Relaxed crystal structures

CeC (Fm-3m), relaxed in r2SCAN+rVV10:
{"group": "Fm-3m", "cell": {"a": 5.177}, "sites": [["Ce", "4a", 0, 0, 0], ["C", "4b", 0.5, 0.5, 0.5]]}

ScC (Fm-3m), relaxed in r2SCAN+rVV10:
{"group": "Fm-3m", "cell": {"a": 4.669}, "sites": [["Sc", "4a", 0, 0, 0], ["C", "4b", 0.5, 0.5, 0.5]]}
